Relaxed structures: I-42d ZnGeP2(110) on R-3c LaAlO3(11-20)

2 cells of ZnGeP2(110) on 2 of LaAlO3(11-20), with [1-10] along [2-201]; the film is strained by +0.0% and −1.6% in the plane and +0.3% along its normal. The learned potential PET-MAD placed the film on the substrate, for up to three pairs of terminations. DFT then relaxed up to 6 Å on each side of the interface, with the rest of the substrate held and the rest of the film rigid, and the same atoms of each slab alone.

The interface (28 Al, 24 Ge, 28 La, 84 O, 48 P and 24 Zn atoms), relaxed in r2SCAN+rVV10:
236
Lattice="-0.0204 7.5582 0 -10.6788 0 0 0 0 56" pbc="T T F"
O -9.022 0.021 7.312
O -3.682 0.021 7.312
O -9.048 3.772 7.356
O -3.709 3.772 7.356
O -5.52 5.679 8.159
O -0.18 5.679 8.159
La -8.076 1.896 8.299
O -5.452 1.883 8.326
La -2.736 1.896 8.299
O -0.112 1.883 8.326
La -8.083 5.682 8.28
La -2.744 5.682 8.28
Al -10.54 3.81 8.426
Al -5.201 3.81 8.426
Al -10.53 7.535 8.404
Al -5.19 7.535 8.404
O -6.767 3.824 9.508
O -1.428 3.824 9.508
O -6.718 7.517 9.587
O -1.378 7.517 9.587
O -9.435 7.45 9.829
O -4.096 7.45 9.829
O -9.489 3.871 9.897
O -4.15 3.871 9.897
O -8.032 1.891 10.9
O -2.693 1.891 10.9
Al -8.014 0.006 11.024
Al -2.675 0.006 11.024
La -5.359 1.877 11.027
La -0.02 1.877 11.027
Al -8.011 3.773 11.023
Al -2.672 3.773 11.023
O -7.969 5.666 11.143
La -5.397 5.689 11.051
O -2.629 5.666 11.143
La -0.058 5.689 11.051
O -6.587 3.672 12.266
O -1.248 3.672 12.266
O -9.346 0.093 12.377
O -6.683 0.099 12.371
O -4.007 0.093 12.377
O -1.344 0.099 12.371
O -9.243 3.693 12.486
O -3.903 3.693 12.486
O -5.355 5.669 13.551
O -0.015 5.669 13.551
Al -5.339 0 13.701
Al 0 0 13.701
La -8.014 1.89 13.701
La -2.675 1.89 13.701
Al -5.35 3.779 13.701
Al -0.01 3.779 13.701
La -8.024 5.669 13.701
La -2.685 5.669 13.701
O -5.345 1.89 13.852
O -0.005 1.89 13.852
O -6.76 3.885 14.963
O -1.42 3.885 14.963
O -9.289 7.452 14.963
O -3.95 7.452 14.963
O -9.43 3.885 15.114
O -4.09 3.885 15.114
O -6.619 7.452 15.114
O -1.28 7.452 15.114
O -8.014 1.89 16.226
O -2.675 1.89 16.226
Al -8.009 0 16.376
Al -2.67 0 16.376
La -5.345 1.89 16.376
La -0.005 1.89 16.376
Al -8.019 3.779 16.376
Al -2.68 3.779 16.376
La -5.355 5.669 16.376
La -0.015 5.669 16.376
O -8.024 5.669 16.526
O -2.685 5.669 16.526
O -9.419 0.106 17.638
O -4.08 0.106 17.638
O -6.609 3.673 17.638
O -1.27 3.673 17.638
O -6.75 0.106 17.789
O -1.41 0.106 17.789
O -9.279 3.673 17.789
O -3.939 3.673 17.789
O -5.355 5.669 18.9
O -0.015 5.669 18.9
Al -5.339 0 19.051
Al 0 0 19.051
La -8.014 1.89 19.051
La -2.675 1.89 19.051
Al -5.35 3.779 19.051
Al -0.01 3.779 19.051
La -8.024 5.669 19.051
La -2.685 5.669 19.051
O -5.345 1.89 19.201
O -0.005 1.89 19.201
O -9.26 7.462 20.285
O -3.908 7.47 20.254
O -1.346 3.85 20.403
O -9.355 3.883 20.372
O -6.69 3.868 20.402
O -4.028 3.871 20.401
O -6.586 7.472 20.517
O -1.25 7.49 20.513
O -7.981 1.888 21.603
O -2.665 1.889 21.64
La -5.37 1.905 21.713
La -0.042 1.913 21.713
Al -8.044 3.786 21.734
La -10.689 5.655 21.69
La -5.358 5.657 21.7
Al -2.707 7.546 21.732
Al -2.695 3.796 21.754
O -2.65 5.674 21.81
Al -8.036 7.555 21.755
O -8.011 5.674 21.852
O -4.178 0.009 22.827
O -9.476 0.08 22.905
O -9.443 3.7 22.916
O -4.061 3.776 22.994
O -1.476 3.73 23.247
O -1.575 0.05 23.345
O -6.891 0.065 23.345
O -6.844 3.718 23.26
O -5.327 1.897 24.24
O -5.451 5.664 24.228
O -0.037 5.678 24.151
Al -10.656 0.007 24.252
Al -5.284 0.022 24.253
O -0.071 1.888 24.331
Al -10.617 3.781 24.269
Al -5.308 3.763 24.267
La -8.126 5.652 24.5
La -2.811 5.685 24.489
La -8.159 1.913 24.55
La -2.787 1.883 24.562
O -9.289 3.815 25.517
O -3.956 7.535 25.476
O -9.448 7.53 25.642
O -4.107 3.809 25.676
P -6.457 1.878 27.05
P -1.144 5.647 27.025
P -1.061 1.845 27.136
P -6.415 5.628 27.123
Zn -5.024 0.028 27.249
Ge -5.099 3.693 27.277
Zn -10.377 3.814 27.261
Ge -10.45 7.449 27.255
Zn -7.613 1.865 29.062
Ge -2.309 1.865 29.092
P -8.99 3.754 29.12
P -3.652 3.755 29.08
Ge -7.663 5.649 29.083
Zn -2.28 5.643 29.055
P -9.009 7.532 29.065
P -3.659 7.53 29.116
P -6.333 1.848 31.029
P -0.992 1.874 31.009
Ge -10.327 3.754 31.019
Zn -4.989 3.755 31.017
P -1.002 5.629 31.027
P -6.345 5.654 31.002
Zn -10.336 7.534 31.014
Ge -4.997 7.531 31.016
Ge -7.653 1.868 32.944
Zn -2.31 1.868 32.943
P -9.005 3.743 32.928
Zn -7.66 5.647 32.943
Ge -2.323 5.647 32.944
P -3.676 7.522 32.928
P -3.665 3.768 32.959
P -9.015 7.547 32.959
P -6.329 1.878 34.855
P -0.992 1.853 34.886
Zn -10.325 3.756 34.87
Ge -4.988 3.758 34.869
P -6.342 5.632 34.886
P -0.999 5.657 34.855
Ge -10.337 7.537 34.869
Zn -4.996 7.535 34.87
Zn -7.649 1.868 36.797
Ge -2.313 1.868 36.798
P -3.666 3.743 36.782
P -9.005 3.768 36.812
Ge -7.663 5.647 36.798
Zn -2.32 5.647 36.797
P -9.015 7.522 36.782
P -3.676 7.547 36.812
P -6.332 1.853 38.74
P -0.989 1.878 38.709
Ge -10.327 3.758 38.723
Zn -4.986 3.756 38.724
P -1.003 5.632 38.74
P -6.339 5.657 38.709
Zn -10.335 7.535 38.724
Ge -4.998 7.537 38.723
P -9.005 3.743 40.636
P -3.676 7.522 40.636
Ge -7.653 1.868 40.652
Zn -2.31 1.868 40.651
P -3.665 3.768 40.666
Zn -7.66 5.647 40.651
Ge -2.323 5.647 40.652
P -9.015 7.547 40.666
P -6.329 1.878 42.563
P -0.992 1.853 42.594
Zn -10.325 3.756 42.578
Ge -4.988 3.758 42.577
P -6.342 5.632 42.594
P -0.999 5.657 42.563
Ge -10.337 7.537 42.577
Zn -4.996 7.535 42.578
Zn -7.66 1.877 44.487
Ge -2.316 1.851 44.497
P -3.671 3.735 44.51
P -9.033 3.766 44.519
Ge -7.666 5.63 44.497
Zn -2.331 5.656 44.487
P -9.021 7.514 44.51
P -3.704 7.545 44.519
P -6.333 1.89 46.45
P -0.976 1.851 46.394
P -6.325 5.63 46.394
P -1.004 5.669 46.45
Ge -10.36 3.769 46.457
Ge -5.031 7.548 46.457
Zn -4.917 3.754 46.556
Zn -10.267 7.533 46.556
Ge -8.055 1.763 47.967
Zn -2.659 1.933 47.977
Ge -2.726 5.543 47.967
Zn -8.009 5.712 47.977
P -9.166 3.712 48.455
P -3.837 7.491 48.455
P -3.815 3.773 48.704
P -9.165 7.552 48.704

The strained slab of I-42d ZnGeP2(110) alone (24 Ge, 48 P and 24 Zn atoms), relaxed in r2SCAN+rVV10:
96
Lattice="-0.0204 7.5582 0 -10.6788 0 0 0 0 35.84" pbc="T T F"
P -6.492 1.888 6.971
P -1.163 5.667 6.971
P -1.158 1.823 7.216
P -6.508 5.602 7.216
Zn -5.348 0.04 7.715
Ge -5.404 3.649 7.727
Zn -0.018 3.819 7.715
Ge -0.075 7.429 7.727
Zn -7.579 1.894 9.13
Zn -2.249 5.673 9.13
P -8.992 0.016 9.218
Ge -2.344 1.884 9.216
P -3.663 3.795 9.218
Ge -7.693 5.663 9.216
P -9 3.751 9.278
P -3.67 7.53 9.278
Zn -10.326 0 11.19
P -6.332 1.852 11.165
P -1.021 1.883 11.153
Ge -10.329 3.745 11.189
Zn -4.997 3.779 11.19
P -1.002 5.631 11.165
P -6.37 5.662 11.153
Ge -5 7.524 11.189
Ge -7.65 1.871 13.104
Zn -2.307 1.871 13.102
P -9.002 3.746 13.087
P -3.663 3.771 13.118
Zn -7.657 5.65 13.102
Ge -2.321 5.651 13.104
P -3.673 7.525 13.087
P -9.012 7.55 13.118
P -6.326 1.881 15.014
P -0.99 1.856 15.046
Zn -10.322 3.76 15.03
Ge -4.985 3.761 15.028
P -6.339 5.635 15.046
P -0.997 5.66 15.014
Ge -10.335 7.54 15.028
Zn -4.993 7.539 15.03
P -3.663 3.746 16.941
P -9.013 7.525 16.941
Zn -7.647 1.871 16.956
Ge -2.311 1.871 16.958
P -9.002 3.771 16.972
Zn -2.318 5.65 16.956
Ge -7.66 5.651 16.958
P -3.673 7.55 16.972
P -6.329 1.856 18.9
P -0.987 1.881 18.868
Ge -10.324 3.761 18.882
Zn -4.983 3.76 18.884
P -1 5.635 18.9
P -6.336 5.66 18.868
Zn -10.333 7.539 18.884
Ge -4.995 7.54 18.882
Ge -7.65 1.871 20.812
Zn -2.307 1.871 20.81
P -9.002 3.746 20.795
P -3.663 3.771 20.826
Zn -7.657 5.65 20.81
Ge -2.321 5.651 20.812
P -3.673 7.525 20.795
P -9.012 7.55 20.826
P -6.326 1.881 22.722
Zn -10.322 3.76 22.738
Ge -4.985 3.761 22.736
P -0.997 5.66 22.722
Ge -10.335 7.54 22.736
Zn -4.993 7.539 22.738
P -0.99 1.856 22.754
P -6.339 5.635 22.754
Zn -7.658 1.88 24.646
Zn -2.328 5.659 24.646
Ge -2.314 1.854 24.657
P -3.669 3.738 24.67
P -9.031 3.769 24.678
Ge -7.663 5.633 24.657
P -9.018 7.517 24.67
P -3.702 7.548 24.678
P -6.331 1.893 26.609
P -0.973 1.854 26.554
Ge -10.358 3.772 26.617
P -6.323 5.633 26.554
P -1.002 5.672 26.609
Ge -5.029 7.552 26.617
Zn -4.915 3.757 26.715
Zn -10.264 7.536 26.715
Ge -8.052 1.766 28.127
Zn -2.656 1.936 28.136
Ge -2.723 5.546 28.127
Zn -8.006 5.715 28.136
P -9.164 3.715 28.615
P -3.834 7.494 28.615
P -3.813 3.776 28.864
P -9.162 7.555 28.864

The interface (28 Al, 24 Ge, 28 La, 84 O, 48 P and 24 Zn atoms), relaxed in r2SCAN+rVV10:
236
Lattice="-0.0204 7.5582 0 -10.6788 0 0 0 0 56" pbc="T T F"
O -7.018 0.018 7.236
O -1.679 0.018 7.236
O -9.016 3.761 7.232
O -3.677 3.761 7.232
O -10.692 5.671 8.139
O -5.353 5.671 8.139
La -8.016 1.891 8.2
La -2.677 1.891 8.2
La -8.026 5.672 8.159
La -2.687 5.672 8.159
O -5.345 1.888 8.264
O -0.005 1.888 8.264
Al -10.479 3.797 8.325
Al -5.139 3.797 8.325
Al -5.572 7.542 8.327
Al -0.233 7.542 8.327
O -6.788 3.825 9.336
O -1.448 3.825 9.336
O -9.264 7.513 9.345
O -3.925 7.513 9.345
O -9.502 3.83 9.835
O -4.162 3.83 9.835
O -6.55 7.504 9.836
O -1.21 7.504 9.836
O -8.012 1.89 10.819
O -2.673 1.89 10.819
Al -8.012 0.007 10.923
Al -2.673 0.007 10.923
La -5.344 1.89 10.926
La -0.005 1.89 10.926
Al -8.017 3.771 10.922
Al -2.678 3.771 10.922
La -5.354 5.671 10.946
La -0.015 5.671 10.946
O -8.025 5.668 11.014
O -2.686 5.668 11.014
O -9.459 0.08 12.139
O -4.12 0.08 12.139
O -6.569 3.7 12.137
O -1.229 3.7 12.137
O -6.806 0.086 12.404
O -1.466 0.086 12.404
O -9.224 3.691 12.405
O -3.884 3.691 12.405
O -5.355 5.669 13.45
O -0.015 5.669 13.45
Al -5.339 0 13.6
Al 0 0 13.6
La -8.014 1.89 13.6
La -2.675 1.89 13.6
Al -5.35 3.779 13.6
Al -0.01 3.779 13.6
La -8.024 5.669 13.6
La -2.685 5.669 13.6
O -5.345 1.89 13.751
O -0.005 1.89 13.751
O -6.76 3.885 14.862
O -1.42 3.885 14.862
O -9.289 7.452 14.862
O -3.95 7.452 14.862
O -9.43 3.885 15.013
O -4.09 3.885 15.013
O -6.619 7.452 15.013
O -1.28 7.452 15.013
O -8.014 1.89 16.125
O -2.675 1.89 16.125
Al -8.009 0 16.275
Al -2.67 0 16.275
La -5.345 1.89 16.275
La -0.005 1.89 16.275
Al -8.019 3.779 16.275
Al -2.68 3.779 16.275
La -5.355 5.669 16.275
La -0.015 5.669 16.275
O -8.024 5.669 16.425
O -2.685 5.669 16.425
O -9.419 0.106 17.537
O -4.08 0.106 17.537
O -6.609 3.673 17.537
O -1.27 3.673 17.537
O -6.75 0.106 17.688
O -1.41 0.106 17.688
O -9.279 3.673 17.688
O -3.939 3.673 17.688
O -5.355 5.669 18.799
O -0.015 5.669 18.799
Al -5.339 0 18.95
Al 0 0 18.95
La -8.014 1.89 18.95
La -2.675 1.89 18.95
Al -5.35 3.779 18.95
Al -0.01 3.779 18.95
La -8.024 5.669 18.95
La -2.685 5.669 18.95
O -5.345 1.89 19.1
O -0.005 1.89 19.1
O -9.211 7.473 20.119
O -3.864 7.468 20.113
O -6.801 3.866 20.169
O -1.453 3.867 20.194
O -9.47 3.852 20.436
O -4.128 3.86 20.442
O -6.57 7.482 20.423
O -1.229 7.484 20.431
O -8.012 1.9 21.548
La -5.37 1.899 21.602
O -2.679 1.901 21.555
La -0.023 1.9 21.611
Al -8.011 3.791 21.647
La -5.37 5.671 21.615
La -0.025 5.669 21.622
Al -8.039 7.55 21.636
Al -2.697 7.551 21.633
Al -2.674 3.791 21.665
O -8.038 5.663 21.741
O -2.682 5.662 21.766
O -4.21 0.045 22.619
O -9.55 0.056 22.635
O -6.552 3.75 22.785
O -1.245 3.719 22.855
O -6.827 0.036 23.203
O -1.494 0.052 23.227
O -9.199 3.732 23.287
O -3.856 3.753 23.316
Al -5.155 0.018 24.123
Al -10.48 0.011 24.152
Al -5.482 3.765 24.222
Al -0.109 3.764 24.236
O -5.363 5.701 24.225
O -0.055 5.687 24.177
O -5.363 1.866 24.271
O -0.023 1.864 24.331
La -7.986 5.656 24.431
La -2.66 5.681 24.435
La -7.982 1.895 24.486
La -2.655 1.886 24.47
O -3.66 7.547 25.128
O -8.987 7.543 25.16
O -6.764 3.805 25.512
O -1.318 3.772 25.669
P -9.771 5.55 27.137
P -4.391 2.075 27.199
P -9.791 1.918 27.258
P -4.444 5.688 27.305
Zn -5.943 3.828 27.361
Ge -0.483 3.797 27.37
Ge -5.438 0.181 27.681
Zn -0.202 7.445 27.72
P -7.193 0.028 29.18
Ge -8.576 1.927 29.237
P -1.923 3.716 29.202
Zn -8.653 5.69 29.192
Zn -3.299 1.845 29.288
P -7.268 3.824 29.272
Ge -3.257 5.598 29.278
P -1.925 7.515 29.282
Ge -0.58 0.004 31.204
P -9.895 1.871 31.169
P -4.603 1.883 31.219
Ge -5.94 3.779 31.183
Zn -0.587 3.761 31.169
P -4.58 5.646 31.188
P -9.923 5.688 31.182
Zn -5.954 7.524 31.198
P -1.909 0.002 33.102
Zn -8.604 1.877 33.117
Ge -3.262 1.877 33.118
P -7.259 3.781 33.102
P -1.92 3.756 33.133
Ge -8.611 5.656 33.118
Zn -3.275 5.656 33.117
P -7.269 7.535 33.133
P -4.586 1.867 35.029
Zn -5.939 3.768 35.045
Ge -0.598 3.766 35.043
P -9.935 5.646 35.029
Ge -5.947 7.545 35.043
Zn -0.61 7.547 35.045
P -9.922 1.892 35.06
P -4.593 5.671 35.06
P -7.249 0.002 36.956
Ge -8.601 1.877 36.972
Zn -3.265 1.877 36.971
P -7.259 3.756 36.987
P -1.919 3.781 36.956
Zn -8.615 5.656 36.971
Ge -3.272 5.656 36.972
P -1.93 7.535 36.987
P -9.925 1.867 38.883
P -4.582 1.892 38.914
Ge -5.937 3.766 38.897
Zn -0.599 3.768 38.899
P -4.596 5.646 38.883
P -9.932 5.671 38.914
Zn -5.949 7.547 38.899
Ge -0.608 7.545 38.897
P -1.909 0.002 40.81
Zn -8.604 1.877 40.825
Ge -3.262 1.877 40.826
P -7.259 3.781 40.81
P -1.92 3.756 40.841
Ge -8.611 5.656 40.826
Zn -3.275 5.656 40.825
P -7.269 7.535 40.841
P -4.586 1.867 42.737
P -9.935 5.646 42.737
P -9.922 1.892 42.768
Zn -5.939 3.768 42.753
Ge -0.598 3.766 42.751
P -4.593 5.671 42.768
Ge -5.947 7.545 42.751
Zn -0.61 7.547 42.753
P -7.243 0.01 44.684
Ge -8.598 1.894 44.671
Zn -3.254 1.868 44.661
P -7.23 3.758 44.693
P -1.914 3.789 44.684
Zn -8.604 5.647 44.661
Ge -3.269 5.673 44.671
P -1.901 7.537 44.693
P -9.939 1.894 46.568
P -4.581 1.855 46.624
Ge -5.903 3.755 46.631
P -9.931 5.635 46.624
P -4.61 5.673 46.568
Ge -0.574 7.534 46.631
Zn -0.668 3.77 46.73
Zn -6.018 7.549 46.73
Ge -2.859 1.982 48.141
Ge -8.209 5.761 48.141
Zn -8.255 1.812 48.151
Zn -2.926 5.591 48.151
P -1.748 0.034 48.63
P -7.098 3.813 48.63
P -1.77 3.751 48.879
P -7.119 7.53 48.879

The interface (28 Al, 24 Ge, 28 La, 84 O, 48 P and 24 Zn atoms), relaxed in r2SCAN+rVV10:
236
Lattice="-0.0204 7.5582 0 -10.6788 0 0 0 0 56" pbc="T T F"
O -8.99 0.021 7.28
O -3.65 0.021 7.28
O -7.043 3.759 7.282
O -1.704 3.759 7.282
La -8.025 5.67 8.221
O -5.355 5.668 8.176
La -2.686 5.67 8.221
O -0.015 5.668 8.176
O -10.682 1.89 8.308
La -8.014 1.893 8.266
O -5.343 1.89 8.308
La -2.674 1.893 8.266
Al -5.569 3.799 8.37
Al -0.229 3.799 8.37
Al -10.48 7.539 8.37
Al -5.141 7.539 8.37
O -9.275 3.832 9.435
O -3.936 3.832 9.435
O -6.774 7.505 9.43
O -1.435 7.505 9.43
O -6.558 3.844 9.859
O -1.219 3.844 9.859
O -9.491 7.489 9.858
O -4.151 7.489 9.858
O -8.014 1.889 10.867
O -2.675 1.889 10.867
Al -8.024 0.007 10.984
Al -2.685 0.007 10.984
La -5.345 1.892 10.989
La -0.006 1.892 10.989
Al -8.004 3.772 10.985
Al -2.665 3.772 10.985
La -5.355 5.67 11.003
La -0.016 5.67 11.003
O -8.023 5.67 11.09
O -2.683 5.67 11.09
O -6.634 0.082 12.278
O -1.295 0.082 12.278
O -9.393 3.697 12.28
O -4.053 3.697 12.28
O -9.291 0.105 12.388
O -3.952 0.105 12.388
O -6.736 3.671 12.387
O -1.396 3.671 12.387
O -5.355 5.669 13.512
O -0.015 5.669 13.512
Al -5.339 0 13.662
Al 0 0 13.662
La -8.014 1.89 13.662
La -2.675 1.89 13.662
Al -5.35 3.779 13.662
Al -0.01 3.779 13.662
La -8.024 5.669 13.662
La -2.685 5.669 13.662
O -5.345 1.89 13.813
O -0.005 1.89 13.813
O -6.76 3.885 14.925
O -1.42 3.885 14.925
O -9.289 7.452 14.925
O -3.95 7.452 14.925
O -9.43 3.885 15.075
O -4.09 3.885 15.075
O -6.619 7.452 15.075
O -1.28 7.452 15.075
O -8.014 1.89 16.187
O -2.675 1.89 16.187
Al -8.009 0 16.337
Al -2.67 0 16.337
La -5.345 1.89 16.337
La -0.005 1.89 16.337
Al -8.019 3.779 16.337
Al -2.68 3.779 16.337
La -5.355 5.669 16.337
La -0.015 5.669 16.337
O -8.024 5.669 16.488
O -2.685 5.669 16.488
O -9.419 0.106 17.599
O -4.08 0.106 17.599
O -6.609 3.673 17.599
O -1.27 3.673 17.599
O -6.75 0.106 17.75
O -1.41 0.106 17.75
O -9.279 3.673 17.75
O -3.939 3.673 17.75
O -5.355 5.669 18.862
O -0.015 5.669 18.862
Al -5.339 0 19.012
Al 0 0 19.012
La -8.014 1.89 19.012
La -2.675 1.89 19.012
Al -5.35 3.779 19.012
Al -0.01 3.779 19.012
La -8.024 5.669 19.012
La -2.685 5.669 19.012
O -5.345 1.89 19.163
O -0.005 1.89 19.163
O -3.944 3.903 20.249
O -9.326 3.868 20.341
O -1.387 7.431 20.31
O -6.725 7.458 20.328
O -6.648 3.86 20.415
O -1.307 3.873 20.392
O -9.394 7.489 20.412
O -4.061 7.471 20.405
O -2.668 1.881 21.541
O -7.996 1.886 21.625
La -5.347 1.847 21.67
La -0.018 1.919 21.69
Al -8.039 3.785 21.723
Al -2.712 3.779 21.684
La -5.325 5.663 21.671
La -0.048 5.66 21.678
Al -8.005 7.553 21.704
Al -2.659 7.552 21.711
O -8.048 5.674 21.809
O -2.701 5.673 21.84
O -4.234 3.682 22.69
O -1.2 0.093 22.849
O -6.607 0.008 22.945
O -9.401 3.712 22.964
O -1.45 3.714 23.175
O -9.18 0.048 23.31
O -3.888 0.081 23.269
O -6.845 3.791 23.298
Al -5.165 3.732 24.196
O -5.315 5.642 24.242
O -0.018 5.664 24.185
Al -5.432 0.032 24.31
Al -0.118 -0.001 24.264
O -10.61 1.898 24.322
O -5.524 1.912 24.328
Al -10.61 3.787 24.292
La -7.97 5.708 24.335
La -8.034 1.891 24.532
La -2.689 5.635 24.535
La -2.584 1.841 24.568
O -3.662 3.691 25.163
O -1.432 7.443 25.519
O -9.189 4.094 25.638
O -6.743 7.385 25.656
P -9.734 1.349 27.13
P -4.317 1.271 27.075
Ge -0.754 3.083 27.067
P -9.881 4.795 27.09
P -4.493 5.301 27.181
Zn -0.366 6.925 27.163
Ge -5.835 7.188 27.351
Zn -5.425 3.191 27.599
Zn -8.542 5.011 29.016
Ge -8.574 1.303 29.113
Zn -3.162 1.266 29.116
P -7.16 3.157 29.142
P -1.878 3.204 29.11
Ge -3.205 5.112 29.124
P -1.771 6.943 29.081
P -7.282 6.977 29.104
P -9.864 1.32 31.04
P -4.503 1.282 31.049
Zn -0.541 3.214 31.026
P -9.832 5.088 31.016
P -4.514 5.088 31.046
Zn -5.902 6.957 31.023
Ge -0.51 6.968 31.034
Ge -5.831 3.187 31.058
P -7.178 3.192 32.947
P -1.849 6.971 32.947
Zn -8.524 1.288 32.962
Ge -3.181 1.288 32.964
P -1.839 3.167 32.978
Ge -8.531 5.067 32.964
Zn -3.195 5.067 32.962
P -7.189 6.946 32.978
P -9.841 1.303 34.906
P -4.505 1.278 34.874
Zn -5.858 3.179 34.89
Ge -0.517 3.177 34.888
P -9.855 5.057 34.874
P -4.512 5.082 34.906
Ge -5.867 6.956 34.888
Zn -0.529 6.958 34.89
Ge -8.521 1.288 36.818
Zn -3.184 1.288 36.816
P -7.178 3.167 36.832
P -1.839 3.192 36.801
Zn -8.534 5.067 36.816
Ge -3.191 5.067 36.818
P -1.849 6.946 36.832
P -7.189 6.971 36.801
P -9.845 1.278 38.728
Ge -5.856 3.177 38.742
Zn -0.519 3.179 38.744
P -4.515 5.057 38.728
Zn -5.868 6.958 38.744
Ge -0.527 6.956 38.742
P -4.502 1.303 38.76
P -9.851 5.082 38.76
Zn -8.524 1.288 40.67
Ge -3.181 1.288 40.671
P -7.178 3.192 40.655
P -1.839 3.167 40.686
Ge -8.531 5.067 40.671
Zn -3.195 5.067 40.67
P -7.189 6.946 40.686
P -1.849 6.971 40.655
P -9.841 1.303 42.614
P -4.505 1.278 42.582
Zn -5.858 3.179 42.598
Ge -0.517 3.177 42.596
P -9.855 5.057 42.582
P -4.512 5.082 42.614
Ge -5.867 6.956 42.596
Zn -0.529 6.958 42.598
Ge -8.517 1.305 44.516
Zn -3.174 1.279 44.506
P -7.15 3.169 44.538
P -1.833 3.2 44.53
Zn -8.523 5.058 44.506
Ge -3.188 5.084 44.516
P -1.821 6.948 44.538
P -7.183 6.979 44.53
P -9.858 1.305 46.413
P -4.529 5.084 46.413
P -4.5 1.266 46.469
Ge -5.823 3.166 46.476
P -9.85 5.045 46.469
Ge -0.494 6.945 46.476
Zn -0.587 3.181 46.575
Zn -5.937 6.96 46.575
Zn -8.175 1.223 47.996
Ge -2.779 1.392 47.986
Zn -2.845 5.002 47.996
Ge -8.128 5.171 47.986
P -7.017 3.223 48.475
P -1.688 7.003 48.475
P -1.689 3.162 48.724
P -7.039 6.941 48.724
